Relaxed crystal structures

Y2Mn3Al9 (Cmcm), relaxed in r2SCAN:
{"group": "Cmcm", "cell": {"a": 13.04, "b": 7.634, "c": 9.563}, "sites": [["Y", "8g", 0.3387, 0.3325, 0.25], ["Mn", "4a", 0, 0, 0], ["Mn", "8e", 0.325, 0, 0], ["Al", "4c", 0, 0.1308, 0.25], ["Al", "8g", 0.1059, 0.4453, 0.25], ["Al", "8f", 0, 0.3398, 0.5537], ["Al", "16h", 0.1643, 0.1714, 0.0773]]}
